Relaxed surfaces of Sr2O3 (I41/amd)

Miller indices refer to the conventional cell with roughly a = 5.0 Å, c = 11.5 Å. A slab's termination, or an adsorbate's site, needn't be the most stable one. Unless it was free, the lattice is the bulk crystal's, which may come from another functional.

A (001) slab (18 O and 12 Sr atoms), relaxed in r2SCAN:
30
Lattice="5.0531 0 0 0 5.0531 0 0 0 31.8172" pbc="T T F"
O 0 0 7.55
Sr 0 2.527 8.302
Sr 2.527 0 8.642
O 2.527 2.527 8.665
O 0 0 9.047
O 0 2.527 10.695
Sr 2.527 2.527 11.221
O 2.527 0 11.36
Sr 0 0 11.578
O 0 2.527 12.159
O 2.527 2.527 13.685
Sr 2.527 0 14.218
O 0 0 14.399
Sr 0 2.527 14.604
O 2.527 2.527 15.154
O 2.527 0 16.663
Sr 0 0 17.213
O 0 2.527 17.418
Sr 2.527 2.527 17.599
O 2.527 0 18.132
O 0 0 19.658
Sr 0 2.527 20.239
O 2.527 2.527 20.457
Sr 2.527 0 20.596
O 0 0 21.122
O 0 2.527 22.77
O 2.527 0 23.152
Sr 2.527 2.527 23.175
Sr 0 0 23.515
O 0 2.527 24.267
